Relaxed surfaces of Hf4TiN4 (I4/m)

Miller indices refer to the conventional cell with roughly a = 7.0 Å, c = 4.5 Å. A slab's termination, or an adsorbate's site, needn't be the most stable one. Unless it was free, the lattice is the bulk crystal's, which may come from another functional.

A (001) slab (20 Hf, 20 N and 5 Ti atoms), relaxed in PBEsol:
45
Lattice="6.9738 0 0 0 6.9738 0 0 0 24.0489" pbc="T T F"
N 4.891 0.698 7.445
N 0.698 2.083 7.445
N 6.276 4.891 7.445
N 2.083 6.276 7.445
Ti 0 0 7.613
Hf 2.71 1.322 7.605
Hf 5.652 2.71 7.605
Hf 1.322 4.264 7.605
Hf 4.264 5.652 7.605
Ti 3.487 3.487 9.749
Hf 4.869 0.715 9.789
N 2.813 1.422 9.763
Hf 0.715 2.105 9.789
N 5.552 2.813 9.763
N 1.422 4.161 9.763
Hf 6.259 4.869 9.789
N 4.161 5.552 9.763
Hf 2.105 6.259 9.789
Ti 0 0 12.024
N 4.9 0.687 12.024
Hf 2.745 1.36 12.024
N 0.687 2.074 12.024
Hf 5.614 2.745 12.024
Hf 1.36 4.229 12.024
N 6.287 4.9 12.024
Hf 4.229 5.614 12.024
N 2.074 6.287 12.024
Hf 4.869 0.715 14.26
N 2.813 1.422 14.286
Hf 0.715 2.105 14.26
N 5.552 2.813 14.286
Ti 3.487 3.487 14.3
N 1.422 4.161 14.286
Hf 6.259 4.869 14.26
N 4.161 5.552 14.286
Hf 2.105 6.259 14.26
Ti 0 0 16.436
Hf 2.71 1.322 16.444
Hf 5.652 2.71 16.444
Hf 1.322 4.264 16.444
Hf 4.264 5.652 16.444
N 4.891 0.698 16.604
N 0.698 2.083 16.604
N 6.276 4.891 16.604
N 2.083 6.276 16.604

A (310) slab (20 Hf, 20 N and 5 Ti atoms), relaxed in PBEsol:
45
Lattice="4.5245 0 0 2.2622 11.0266 0 0 0 23.9146" pbc="T T F"
N 4.524 0.063 7.431
N 2.262 6.607 7.433
N 4.524 8.837 7.423
N 4.524 4.337 7.451
Hf 2.262 4.449 7.61
Hf 4.524 6.659 7.626
Hf 2.262 8.84 7.591
Hf 4.524 10.956 7.638
Ti 4.524 2.19 7.733
Hf 4.524 0.006 9.74
Hf 4.524 4.402 9.714
N 4.524 6.668 9.729
N 4.524 10.992 9.742
Hf 2.262 2.239 9.794
N 4.524 2.193 9.757
N 2.262 4.431 9.764
Hf 2.262 6.597 9.772
Ti 4.524 8.819 9.751
Hf 4.524 6.648 11.929
N 4.524 8.808 11.91
Hf 4.524 10.995 11.878
N 4.524 0.014 12.005
N 2.262 2.217 11.957
Hf 4.524 2.173 11.986
Ti 2.262 4.411 11.957
N 2.262 6.604 11.957
Hf 2.262 8.853 12.037
Hf 2.262 2.224 14.143
Hf 2.262 6.582 14.12
Ti 0 0.002 14.164
N 4.524 2.153 14.185
N 2.262 4.39 14.15
Hf 4.524 4.42 14.201
N 4.524 6.628 14.158
Hf 4.524 8.815 14.175
N 2.262 8.856 14.173
Ti 4.524 6.631 16.182
Hf 4.524 2.162 16.288
Hf 2.262 4.372 16.305
Hf 2.262 8.892 16.276
Hf 4.524 11.008 16.324
N 2.262 2.214 16.482
N 4.524 4.485 16.464
N 4.524 8.758 16.484
N 2.262 11.011 16.491

A (100) slab (12 Hf, 12 N and 3 Ti atoms), relaxed in PBEsol with the first 9 atoms held:
27
Lattice="4.5245 0 0 0 6.9738 0 0 0 24.7796" pbc="T T F"
Ti 2.262 3.487 10.987
Hf 0 1.36 11.727
N 2.262 1.418 11.668
Hf 2.262 6.234 12.347
N 0 6.293 12.405
Hf 0 4.227 13.114
N 2.262 4.168 13.056
Hf 2.262 2.127 13.734
N 0 2.069 13.793
Ti 0 6.784 7.758
N 0 4.866 8.086
Hf 2.262 4.855 8.358
N 2.262 2.814 8.838
Hf 0 2.839 8.873
N 0 0.68 9.566
Hf 2.262 0.814 9.565
Hf 0 5.567 10.307
N 2.262 5.553 10.334
Ti 0 6.963 14.435
N 0 4.912 15.2
Hf 2.262 4.827 15.266
Hf 0 2.707 15.797
N 2.262 2.788 15.895
Hf 2.262 0.737 16.501
N 0 0.74 16.625
Hf 0 5.756 17.125
N 2.262 5.736 17.278
